Relaxed surfaces of HfNbO4 (I41md)

Miller indices refer to the conventional cell with roughly a = 6.9 Å, c = 6.4 Å. A slab's termination, or an adsorbate's site, needn't be the most stable one. Unless it was free, the lattice is the bulk crystal's, which may come from another functional.

A (100) slab (12 Hf, 12 Nb and 48 O atoms), relaxed in RPBE:
72
Lattice="9.4454 0 0 -0.7408 9.3677 0 0 0 24.7241" pbc="T T F"
O 5.88 1.243 7.603
O 7.953 3.479 7.601
O 0.787 5.927 7.603
O 2.86 8.163 7.602
O 8.464 0.925 8.678
O 3.183 1.483 8.667
Nb 6.906 2.351 8.664
O 1.24 3.276 8.665
O 5.347 3.78 8.674
O 3.371 5.609 8.678
O 7.535 6.167 8.667
Nb 1.813 7.035 8.664
O 5.592 7.96 8.665
O 0.254 8.464 8.674
Hf 9.074 4.683 8.834
Hf 3.981 9.367 8.835
Nb 1.102 1.187 9
Hf 3.286 3.539 9.025
Nb 5.455 5.87 9
Hf 7.638 8.223 9.025
O 5.863 1.221 10.282
O 8.006 3.54 10.25
O 0.77 5.905 10.282
O 2.914 8.224 10.25
O 1.107 1.188 10.903
O 5.459 5.871 10.903
O 3.299 3.551 10.985
O 7.652 8.235 10.985
Hf 0.015 0.016 12.362
O 3.817 1.025 12.362
Nb 5.808 1.16 12.362
O 7.925 1.436 12.362
Nb 2.154 2.31 12.362
O 5.91 3.286 12.362
Hf 7.989 3.524 12.362
O 0.714 3.847 12.362
Hf 4.367 4.7 12.362
O 8.169 5.709 12.362
Nb 0.714 5.844 12.362
O 2.832 6.12 12.362
Nb 6.506 6.994 12.362
O 0.817 7.97 12.362
Hf 2.895 8.208 12.362
O 5.067 8.53 12.362
O 3.299 3.551 13.739
O 7.652 8.235 13.739
O 1.107 1.188 13.821
O 5.459 5.871 13.821
O 5.863 1.221 14.442
O 0.77 5.905 14.442
O 8.006 3.54 14.474
O 2.914 8.224 14.474
Nb 1.102 1.187 15.724
Hf 3.286 3.539 15.699
Nb 5.455 5.87 15.724
Hf 7.638 8.223 15.699
Hf 9.074 4.683 15.89
Hf 3.981 9.367 15.89
O 8.464 0.925 16.046
O 3.371 5.609 16.046
O 0.254 8.464 16.05
O 3.183 1.483 16.057
Nb 6.906 2.351 16.06
O 1.24 3.276 16.06
O 5.347 3.78 16.05
O 7.535 6.167 16.057
Nb 1.813 7.035 16.06
O 5.592 7.96 16.06
O 5.88 1.243 17.121
O 7.953 3.479 17.123
O 0.787 5.927 17.121
O 2.86 8.163 17.123

A (100) slab with N added as an adsorbate (12 Hf, 1 N, 12 Nb and 48 O atoms, net moment 2.6 μB), relaxed in RPBE with the first 48 atoms held:
73
Lattice="-0.7408 9.3677 0 -9.4454 0 0 0 0 24.7241" pbc="T T F"
O -3.566 1.243 6.353
O -1.493 3.479 6.351
O -8.659 5.927 6.353
O -6.586 8.163 6.352
O -0.982 0.925 7.428
O -6.263 1.483 7.417
Nb -2.539 2.351 7.414
O -8.205 3.276 7.415
O -4.098 3.78 7.424
O -6.075 5.609 7.428
O -1.91 6.167 7.417
Nb -7.632 7.035 7.414
O -3.853 7.96 7.415
O -9.191 8.464 7.424
Hf -0.372 4.683 7.584
Hf -5.465 9.367 7.585
Nb -8.343 1.187 7.75
Hf -6.159 3.539 7.775
Nb -3.991 5.87 7.75
Hf -1.807 8.223 7.775
O -3.583 1.221 9.032
O -1.439 3.54 9
O -8.675 5.905 9.032
O -6.532 8.224 9
O -8.338 1.188 9.653
O -6.146 3.551 9.735
O -3.986 5.871 9.653
O -1.794 8.235 9.735
Hf -9.43 0.016 11.112
O -5.628 1.025 11.112
Nb -3.638 1.16 11.112
O -1.521 1.436 11.112
Nb -7.291 2.31 11.112
O -3.535 3.286 11.112
Hf -1.457 3.524 11.112
O -8.731 3.847 11.112
Hf -5.078 4.7 11.112
O -1.276 5.709 11.112
Nb -8.731 5.844 11.112
O -6.614 6.12 11.112
Nb -2.939 6.994 11.112
O -8.628 7.97 11.112
Hf -6.55 8.208 11.112
O -4.378 8.53 11.112
O -6.146 3.551 12.489
O -1.794 8.235 12.489
O -8.338 1.188 12.571
O -3.986 5.871 12.571
O -3.591 1.216 13.163
O -1.427 3.546 13.225
O -8.682 5.897 13.163
O -6.529 8.236 13.225
Hf -6.142 3.556 14.443
Nb -8.326 1.206 14.464
Hf -1.807 8.227 14.452
Hf -4.657 0.017 14.632
Hf -9.805 4.752 14.634
O -0.911 0.969 14.746
O -6.28 1.477 14.792
Nb -2.544 2.445 14.791
O -8.211 3.258 14.796
O -4.102 3.748 14.758
O -6.106 5.602 14.761
O -1.834 6.218 14.826
Nb -7.537 7.038 14.793
O -3.812 8.036 14.818
O -9.154 8.539 14.751
Nb -3.956 5.904 15.22
O -3.518 1.27 15.833
O -8.636 5.977 15.834
O -1.489 3.509 15.863
O -6.557 8.172 15.863
N -4.006 5.856 16.903

A (100) slab with O added as an adsorbate (12 Hf, 12 Nb and 49 O atoms, net moment 3.4 μB), relaxed in RPBE with the first 48 atoms held:
73
Lattice="-0.7408 9.3677 0 -9.4454 0 0 0 0 24.7241" pbc="T T F"
O -3.566 1.243 6.353
O -1.493 3.479 6.351
O -8.659 5.927 6.353
O -6.586 8.163 6.352
O -0.982 0.925 7.428
O -6.263 1.483 7.417
Nb -2.539 2.351 7.414
O -8.205 3.276 7.415
O -4.098 3.78 7.424
O -6.075 5.609 7.428
O -1.91 6.167 7.417
Nb -7.632 7.035 7.414
O -3.853 7.96 7.415
O -9.191 8.464 7.424
Hf -0.372 4.683 7.584
Hf -5.465 9.367 7.585
Nb -8.343 1.187 7.75
Hf -6.159 3.539 7.775
Nb -3.991 5.87 7.75
Hf -1.807 8.223 7.775
O -3.583 1.221 9.032
O -1.439 3.54 9
O -8.675 5.905 9.032
O -6.532 8.224 9
O -8.338 1.188 9.653
O -6.146 3.551 9.735
O -3.986 5.871 9.653
O -1.794 8.235 9.735
Hf -9.43 0.016 11.112
O -5.628 1.025 11.112
Nb -3.638 1.16 11.112
O -1.521 1.436 11.112
Nb -7.291 2.31 11.112
O -3.535 3.286 11.112
Hf -1.457 3.524 11.112
O -8.731 3.847 11.112
Hf -5.078 4.7 11.112
O -1.276 5.709 11.112
Nb -8.731 5.844 11.112
O -6.614 6.12 11.112
Nb -2.939 6.994 11.112
O -8.628 7.97 11.112
Hf -6.55 8.208 11.112
O -4.378 8.53 11.112
O -6.146 3.551 12.489
O -1.794 8.235 12.489
O -8.338 1.188 12.571
O -3.986 5.871 12.571
O -3.585 1.215 13.168
O -1.407 3.522 13.226
O -8.684 5.902 13.167
O -6.552 8.253 13.225
Hf -6.132 3.568 14.434
Hf -1.808 8.223 14.435
Nb -8.315 1.216 14.484
Hf -4.692 0.043 14.619
Hf -9.775 4.718 14.621
O -4.067 3.819 14.723
O -6.034 5.64 14.73
O -0.973 0.939 14.759
O -6.234 1.509 14.793
Nb -2.48 2.383 14.787
O -8.182 3.305 14.795
O -1.9 6.173 14.768
Nb -7.604 7.097 14.79
O -3.849 7.968 14.764
O -9.178 8.475 14.764
Nb -3.973 5.887 15.052
O -3.537 1.278 15.833
O -8.625 5.957 15.834
O -1.464 3.498 15.861
O -6.569 8.194 15.862
O -3.985 5.869 16.765

A (100) slab with CO added as an adsorbate (1 C, 12 Hf, 12 Nb and 49 O atoms, net moment 1.3 μB), relaxed in RPBE with the first 48 atoms held:
74
Lattice="-0.7408 9.3677 0 -9.4454 0 0 0 0 24.7241" pbc="T T F"
O -3.566 1.243 6.353
O -1.493 3.479 6.351
O -8.659 5.927 6.353
O -6.586 8.163 6.352
O -0.982 0.925 7.428
O -6.263 1.483 7.417
Nb -2.539 2.351 7.414
O -8.205 3.276 7.415
O -4.098 3.78 7.424
O -6.075 5.609 7.428
O -1.91 6.167 7.417
Nb -7.632 7.035 7.414
O -3.853 7.96 7.415
O -9.191 8.464 7.424
Hf -0.372 4.683 7.584
Hf -5.465 9.367 7.585
Nb -8.343 1.187 7.75
Hf -6.159 3.539 7.775
Nb -3.991 5.87 7.75
Hf -1.807 8.223 7.775
O -3.583 1.221 9.032
O -1.439 3.54 9
O -8.675 5.905 9.032
O -6.532 8.224 9
O -8.338 1.188 9.653
O -6.146 3.551 9.735
O -3.986 5.871 9.653
O -1.794 8.235 9.735
Hf -9.43 0.016 11.112
O -5.628 1.025 11.112
Nb -3.638 1.16 11.112
O -1.521 1.436 11.112
Nb -7.291 2.31 11.112
O -3.535 3.286 11.112
Hf -1.457 3.524 11.112
O -8.731 3.847 11.112
Hf -5.078 4.7 11.112
O -1.276 5.709 11.112
Nb -8.731 5.844 11.112
O -6.614 6.12 11.112
Nb -2.939 6.994 11.112
O -8.628 7.97 11.112
Hf -6.55 8.208 11.112
O -4.378 8.53 11.112
O -6.146 3.551 12.489
O -1.794 8.235 12.489
O -8.338 1.188 12.571
O -3.986 5.871 12.571
O -3.588 1.217 13.16
O -1.417 3.526 13.22
O -8.68 5.9 13.16
O -6.547 8.244 13.22
Hf -6.16 3.537 14.436
Hf -1.788 8.243 14.437
Nb -8.328 1.201 14.474
Hf -4.691 0.026 14.617
Hf -9.792 4.717 14.618
O -4.081 3.779 14.71
O -6.074 5.623 14.713
O -1.878 6.186 14.73
O -3.837 7.993 14.725
O -0.965 0.949 14.771
O -6.247 1.491 14.801
Nb -2.518 2.397 14.783
O -8.198 3.291 14.804
Nb -3.971 5.89 14.781
Nb -7.587 7.058 14.784
O -9.167 8.48 14.773
O -3.543 1.263 15.834
O -8.639 5.95 15.835
O -1.496 3.518 15.858
O -6.545 8.162 15.857
C -3.987 5.877 16.895
O -3.993 5.872 18.058

A (100) slab (12 Hf, 12 Nb and 48 O atoms), relaxed in r2SCAN:
72
Lattice="9.3439 0 0 -0.5248 9.3163 0 0 0 24.578" pbc="T T F"
O 3.297 3.452 7.606
O 7.707 8.11 7.606
O 1.187 1.255 7.655
O 5.597 5.913 7.656
O 5.998 3.26 8.643
O 1.064 7.918 8.643
O 7.921 1.492 8.685
Nb 2.271 2.353 8.671
O 0.704 3.787 8.687
O 2.986 6.15 8.685
Nb 6.681 7.011 8.671
O 5.113 8.445 8.687
Hf 0.023 0.018 8.828
O 3.671 0.915 8.778
Hf 4.432 4.676 8.828
O 8.081 5.573 8.778
Nb 5.808 1.198 8.981
Hf 8.019 3.504 9.018
Nb 0.874 5.856 8.981
Hf 3.085 8.162 9.018
O 3.31 3.5 10.195
O 7.719 8.158 10.195
O 1.104 1.18 10.287
O 5.513 5.838 10.287
O 5.777 1.168 10.916
O 0.843 5.826 10.916
O 8.004 3.503 10.955
O 3.069 8.162 10.955
Hf 4.67 0.028 12.289
O 8.333 0.971 12.289
Nb 1.107 1.208 12.289
O 3.205 1.445 12.289
Nb 6.833 2.326 12.289
O 1.249 3.301 12.289
Hf 3.302 3.522 12.289
O 5.415 3.727 12.289
Hf -0.265 4.686 12.289
O 3.399 5.63 12.289
Nb 5.516 5.867 12.289
O 7.614 6.103 12.289
Nb 1.898 6.984 12.289
O 5.658 7.959 12.289
Hf 7.712 8.18 12.289
O 0.481 8.385 12.289
O 8.004 3.503 13.623
O 3.069 8.162 13.623
O 5.777 1.168 13.662
O 0.843 5.826 13.662
O 1.104 1.18 14.291
O 5.513 5.838 14.291
O 3.31 3.5 14.384
O 7.719 8.158 14.384
Nb 5.808 1.198 15.597
Hf 8.019 3.504 15.56
Nb 0.874 5.856 15.597
Hf 3.085 8.162 15.56
Hf 0.023 0.018 15.75
O 3.671 0.915 15.8
Hf 4.432 4.676 15.75
O 8.081 5.573 15.8
O 7.921 1.492 15.893
Nb 2.271 2.353 15.907
O 5.998 3.26 15.936
O 0.704 3.787 15.891
O 2.986 6.15 15.893
Nb 6.681 7.011 15.907
O 1.064 7.918 15.936
O 5.113 8.445 15.891
O 1.187 1.255 16.923
O 5.597 5.913 16.922
O 3.297 3.452 16.972
O 7.707 8.11 16.972

A (101) slab (16 Hf, 16 Nb and 64 O atoms), relaxed in r2SCAN with the first 50 atoms held:
96
Lattice="5.7742 0 0 -2.2024 10.9822 0 0 0 33.6326" pbc="T T F"
Nb -0.395 3.907 12.158
Nb 1.391 9.398 12.158
O 0.817 0.593 13.067
O 2.603 6.085 13.067
O 3.707 0.136 13.324
Hf 2.473 1.796 13.304
O 1.276 3.483 13.324
O -0.281 5.627 13.324
Hf 4.259 7.287 13.304
O 3.062 8.975 13.324
O 4.18 3.036 13.502
O 0.192 8.527 13.502
Hf 1.376 5.193 14.471
Hf 3.162 10.684 14.471
O 2.544 1.848 15.423
O -1.444 7.339 15.423
O 5.43 1.475 15.636
Nb 4.273 3.103 15.644
O 3.082 4.708 15.636
O 1.442 6.966 15.636
Nb 0.284 8.594 15.644
O -0.906 10.199 15.636
O 0.169 4.317 15.904
O 1.955 9.808 15.904
Nb 1.386 1.007 16.816
Nb 3.172 6.498 16.816
O 4.385 3.185 17.725
O 0.397 8.676 17.725
O 3.058 0.584 17.982
O 1.501 2.728 17.982
Hf 0.267 4.388 17.962
O -0.93 6.075 17.982
O 3.287 8.219 17.982
Hf 2.052 9.879 17.962
O 0.188 0.137 18.16
O 1.974 5.628 18.16
Hf 3.158 2.294 19.129
Hf -0.83 7.785 19.129
O 0.338 4.439 20.081
O 2.123 9.93 20.081
Nb 0.28 0.204 20.302
O 4.864 1.808 20.294
O 3.224 4.066 20.294
Nb 2.066 5.695 20.302
O 0.876 7.299 20.294
O -0.765 9.557 20.294
O 1.951 1.417 20.562
O 3.737 6.908 20.562
Nb 4.954 3.598 21.474
Nb 0.966 9.09 21.474
Nb 1.409 1.606 8.323
O 0.597 9.068 8.264
O -0.249 3.024 8.537
O 2.351 3.372 8.574
O -0.381 6.273 8.591
O 3.274 0.955 8.655
O 0.133 0.319 8.822
O 3.483 8.658 8.783
Hf 0.771 4.765 8.909
Hf 2.105 10.003 9.036
O 2.414 5.97 9.111
Hf -0.57 8.045 9.434
Hf 3.849 2.636 9.782
Nb 0.839 0.556 10.834
O 3.792 4.392 10.925
O 0.912 4.831 10.885
Nb 2.578 6.187 10.903
O 1.303 7.713 10.934
O -0.199 9.93 10.876
O 2.651 10.355 10.966
O -0.362 2.155 11.132
O 2.541 1.754 11.239
O 4.175 7.234 11.225
O 0.277 0.223 22.388
O 1.995 5.727 22.368
O -0.821 5.291 22.579
Hf 3.693 6.945 22.648
Hf 1.898 1.359 22.653
O -0.22 8.081 22.738
O 1.038 10.762 22.702
O 3.638 2.736 22.784
O 0.695 3.134 22.801
O 2.574 8.652 22.757
Hf 0.735 4.927 23.873
Hf 2.751 10.38 24.011
O 2.257 1.584 24.65
Nb 3.763 2.654 24.679
O 4.287 7.079 24.734
Nb 0.1 8.525 24.714
O -1.259 9.766 24.816
O 4.94 1.269 24.926
O 1.369 6.556 25.043
O 2.217 4.092 25.122
O 4.749 4.368 25.136
O 1.613 9.408 25.347
Nb 3.148 5.776 25.483

A (211) slab (8 Hf, 8 Nb and 32 O atoms, net moment 0.1 μB), relaxed in r2SCAN with the first 18 atoms held:
48
Lattice="5.7742 0 0 -0.4246 9.3214 0 0 0 25.8233" pbc="T T F"
Hf 4.003 0.199 11.088
O 5.709 1.379 11.535
O 2.965 5.831 11.657
Hf 2.894 3.715 11.778
O 2.796 1.66 11.917
O 0.076 6.056 12.022
Nb 1.807 7.251 12.451
O 3.479 8.43 12.835
O 1.238 3.518 12.988
Nb 1.125 1.44 13.138
O 0.609 8.623 13.276
O 4.128 3.789 13.436
Hf 0.011 4.95 13.832
O 1.717 6.131 14.279
O 5.171 1.261 14.401
Hf 4.675 8.466 14.522
O 4.578 6.411 14.661
O 2.283 1.486 14.766
O 2.523 3.15 7.262
O 2.061 8.803 7.585
Nb 2.661 1.379 7.92
O -0.022 3.576 8.126
Hf 1.791 4.665 8.407
O 0.924 0.992 8.8
O 3.391 5.757 8.885
O 0.51 6.228 8.87
Hf 0.784 8.225 9.051
O 4.033 1.37 9.301
Nb -0.102 2.586 9.642
O 1.692 3.639 10.072
O 4.778 8.128 10.09
Nb 4.619 6.023 10.324
O 4.59 3.939 10.643
O 1.941 8.349 10.608
Nb 3.95 2.536 15.198
O -0.153 3.769 15.596
O 3.068 8.35 15.773
O 2.871 4.136 15.928
Nb 2.887 6.261 16.075
O 0.221 8.585 16.123
Hf 2.255 0.366 16.83
O 3.939 1.668 16.8
Hf 1.244 3.731 16.965
O 4.401 6.402 17.358
Nb 0.437 7.109 17.492
O 1.353 1.962 17.65
O 1.501 5.512 17.845
O 1.434 8.442 18.358

A (110) slab (12 Hf, 12 Nb and 48 O atoms), relaxed in r2SCAN:
72
Lattice="5.7742 0 0 1.3613 10.6609 0 0 0 28.9664" pbc="T T F"
O 0.463 1.728 7.453
O 2.099 4.412 7.461
O 4.03 7.059 7.453
O 5.667 9.743 7.461
Nb 1.67 2.819 8.383
Nb 5.238 8.15 8.383
Hf 5.7 0.081 8.548
Hf 3.493 5.411 8.548
O 3.525 3.5 9.35
O 1.319 8.83 9.35
O 1.735 0.745 9.452
O 5.303 6.076 9.452
O 4.553 0.867 9.894
O 0.614 3.434 9.945
O 2.346 6.198 9.894
O 4.182 8.764 9.945
Nb 2.852 0.025 10.871
Hf 4.628 2.73 10.9
Nb 6.42 5.356 10.871
Hf 2.421 8.061 10.9
O 2.988 1.891 11.802
O 6.556 7.222 11.802
O 4.725 4.562 11.874
O 2.518 9.892 11.874
O 5.865 1.883 12.341
O 1.861 4.568 12.298
O 3.659 7.213 12.341
O 5.429 9.899 12.298
Nb 5.748 0.052 13.302
Hf 1.748 2.691 13.267
Nb 3.542 5.382 13.302
Hf 5.316 8.022 13.267
O 1.668 0.862 14.225
O 3.483 3.448 14.242
O 5.235 6.193 14.225
O 1.276 8.778 14.242
O 4.569 0.769 14.72
O 0.568 3.524 14.742
O 2.363 6.099 14.72
O 4.135 8.854 14.742
Hf 2.841 0.017 15.704
Nb 4.642 2.702 15.655
Hf 6.409 5.348 15.704
Nb 2.436 8.033 15.655
O 4.755 4.531 16.628
O 2.548 9.861 16.628
O 2.967 1.904 16.662
O 6.535 7.235 16.662
O 5.829 1.881 17.084
O 3.623 7.211 17.084
O 1.873 4.554 17.167
O 5.441 9.885 17.167
Hf 5.718 0.048 18.063
Nb 1.741 2.667 18.094
Hf 3.512 5.379 18.063
Nb 5.309 7.997 18.094
O 1.712 0.771 19.025
O 5.28 6.101 19.025
O 3.444 3.514 19.064
O 1.238 8.844 19.064
O 0.62 3.405 19.514
O 4.188 8.735 19.514
O 4.626 0.814 19.622
O 2.42 6.145 19.622
Hf 4.592 2.732 20.411
Hf 2.386 8.063 20.411
Nb 2.76 0.142 20.581
Nb 6.328 5.473 20.581
O 3.182 1.736 21.494
O 5.119 4.377 21.51
O 0.975 7.066 21.494
O 2.912 9.708 21.51
